Relaxed surfaces of Mo2N (I41/amd)

Miller indices refer to the conventional cell with roughly a = 4.2 Å, c = 8.0 Å. A slab's termination, or an adsorbate's site, needn't be the most stable one. Unless it was free, the lattice is the bulk crystal's, which may come from another functional.

A (001) slab (12 Mo and 6 N atoms), relaxed in r2SCAN with the first 6 atoms held:
18
Lattice="4.2556 0 0 0 4.2556 0 0 0 24.6984" pbc="T T F"
Mo 0 1.064 11.251
N 2.128 1.064 11.359
Mo 2.128 3.192 11.467
Mo 0 3.192 13.232
N 0 1.064 13.339
Mo 2.128 1.064 13.447
N 0 3.192 7.127
Mo 2.128 3.192 7.402
Mo 0 1.064 7.502
Mo 2.128 1.064 9.177
Mo 0 3.192 9.287
N 2.128 3.192 9.396
N 0 3.192 15.302
Mo 2.128 3.192 15.412
Mo 0 1.064 15.521
Mo 2.128 1.064 17.197
Mo 0 3.192 17.296
N 2.128 3.192 17.572

A (001) slab (12 Mo and 6 N atoms), relaxed in r2SCAN with the first 9 atoms held:
18
Lattice="4.2556 0 0 0 4.2556 0 0 0 24.6984" pbc="T T F"
N 0 3.192 5.877
Mo 2.128 3.192 6.152
Mo 0 1.064 6.252
Mo 2.128 1.064 7.927
Mo 0 3.192 8.037
N 2.128 3.192 8.146
Mo 0 1.064 10.001
N 2.128 1.064 10.109
Mo 2.128 3.192 10.217
Mo 0 3.192 11.87
N 0 1.064 12.112
Mo 2.128 1.064 12.167
N 0 3.192 13.982
Mo 2.128 3.192 14.125
Mo 0 1.064 14.257
Mo 2.128 1.064 15.911
Mo 0 3.192 15.996
N 2.128 3.192 16.286

A (001) slab with C added as an adsorbate (1 C, 24 Mo and 12 N atoms), relaxed in r2SCAN with the first 18 atoms held:
37
Lattice="4.2556 4.2556 0 -4.2556 4.2556 0 0 0 24.6984" pbc="T T F"
N 0 3.192 5.877
N 0 7.447 5.877
Mo -2.128 3.192 6.152
Mo 2.128 3.192 6.152
Mo 0 1.064 6.252
Mo 0 5.32 6.252
Mo -2.128 5.32 7.927
Mo 2.128 5.32 7.927
Mo 0 3.192 8.037
Mo 0 7.447 8.037
N -2.128 3.192 8.146
N 2.128 3.192 8.146
Mo 0 1.064 10.001
Mo 0 5.32 10.001
N -2.128 5.32 10.109
N 2.128 5.32 10.109
Mo -2.128 3.192 10.217
Mo 2.128 3.192 10.217
Mo -0.006 3.194 11.896
Mo -0.006 7.445 11.896
N 0 1.064 12.096
N 0 5.32 12.08
Mo -2.109 5.32 12.192
Mo 2.115 5.32 12.192
N 0.001 3.193 13.999
N 0.001 7.446 13.999
Mo -2.126 3.193 14.14
Mo 2.129 3.19 14.14
Mo 0.011 1.064 14.195
Mo 0.01 5.32 14.188
Mo 0.001 3.051 16.023
Mo 0.001 7.588 16.023
Mo -2.208 5.32 16.054
Mo 2.21 5.32 16.054
N -2.124 3.192 16.253
N 2.132 3.191 16.253
C 0.001 1.064 16.598

A (001) slab with O added as an adsorbate (24 Mo, 12 N and 1 O atoms), relaxed in r2SCAN with the first 18 atoms held:
37
Lattice="4.2556 4.2556 0 -4.2556 4.2556 0 0 0 24.6984" pbc="T T F"
N 0 3.192 5.877
N 0 7.447 5.877
Mo -2.128 3.192 6.152
Mo 2.128 3.192 6.152
Mo 0 1.064 6.252
Mo 0 5.32 6.252
Mo -2.128 5.32 7.927
Mo 2.128 5.32 7.927
Mo 0 3.192 8.037
Mo 0 7.447 8.037
N -2.128 3.192 8.146
N 2.128 3.192 8.146
Mo 0 1.064 10.001
Mo 0 5.32 10.001
N -2.128 5.32 10.109
N 2.128 5.32 10.109
Mo -2.128 3.192 10.217
Mo 2.128 3.192 10.217
Mo 0 3.19 11.856
Mo 0 7.446 11.921
N 0 1.067 12.11
N 0 5.313 12.11
Mo -2.128 5.318 12.166
Mo 2.128 5.318 12.166
N 0 3.19 13.912
N 0 7.447 14.022
Mo -2.111 3.188 14.06
Mo 2.111 3.188 14.06
Mo 0 1.043 14.25
Mo 0 5.341 14.247
Mo 0 3.194 15.927
Mo -2.12 5.325 15.869
Mo 2.12 5.325 15.869
N -2.101 3.194 16.179
N 2.101 3.194 16.179
Mo 0 7.469 16.349
O 0 7.52 18.04

A (001) slab with O added as an adsorbate (24 Mo, 12 N and 1 O atoms), relaxed in r2SCAN with the first 18 atoms held:
37
Lattice="4.2556 4.2556 0 -4.2556 4.2556 0 0 0 24.6984" pbc="T T F"
N 0 3.192 5.877
N 0 7.447 5.877
Mo -2.128 3.192 6.152
Mo 2.128 3.192 6.152
Mo 0 1.064 6.252
Mo 0 5.32 6.252
Mo -2.128 5.32 7.927
Mo 2.128 5.32 7.927
Mo 0 3.192 8.037
Mo 0 7.447 8.037
N -2.128 3.192 8.146
N 2.128 3.192 8.146
Mo 0 1.064 10.001
Mo 0 5.32 10.001
N -2.128 5.32 10.109
N 2.128 5.32 10.109
Mo -2.128 3.192 10.217
Mo 2.128 3.192 10.217
Mo 0.016 3.183 11.901
Mo 0.017 7.456 11.901
N -0.008 1.063 12.119
N -0.009 5.319 12.06
Mo -2.164 5.319 12.175
Mo 2.136 5.319 12.178
N -0.02 3.172 14.016
N -0.021 7.466 14.016
Mo -2.15 3.215 14.146
Mo 2.105 3.166 14.146
Mo -0.011 5.319 14.141
Mo -0.104 1.063 14.26
Mo 2.131 5.319 15.915
Mo 0.019 3.479 16.031
Mo -2.045 5.318 15.975
Mo 0.019 7.158 16.03
N -2.116 3.146 16.281
N 2.14 3.235 16.281
O -0.455 5.317 17.194

A (001) slab (24 Mo and 12 N atoms), relaxed in r2SCAN with the first 18 atoms held:
36
Lattice="4.2556 4.2556 0 -4.2556 4.2556 0 0 0 24.6984" pbc="T T F"
N 0 3.192 5.877
N 0 7.447 5.877
Mo -2.128 3.192 6.152
Mo 2.128 3.192 6.152
Mo 0 1.064 6.252
Mo 0 5.32 6.252
Mo -2.128 5.32 7.927
Mo 2.128 5.32 7.927
Mo 0 3.192 8.037
Mo 0 7.447 8.037
N -2.128 3.192 8.146
N 2.128 3.192 8.146
Mo 0 1.064 10.001
Mo 0 5.32 10.001
N -2.128 5.32 10.109
N 2.128 5.32 10.109
Mo -2.128 3.192 10.217
Mo 2.128 3.192 10.217
Mo 0 3.192 11.872
Mo 0 7.448 11.872
N 0 1.064 12.114
N 0 5.319 12.114
Mo -2.128 5.32 12.166
Mo 2.128 5.32 12.166
N 0 3.192 13.982
N 0 7.448 13.982
Mo -2.128 3.191 14.123
Mo 2.128 3.191 14.123
Mo 0 1.065 14.259
Mo 0 5.32 14.258
Mo -2.128 5.32 15.912
Mo 2.128 5.32 15.912
Mo 0 3.193 15.996
Mo 0 7.448 15.996
N -2.128 3.192 16.285
N 2.128 3.192 16.285
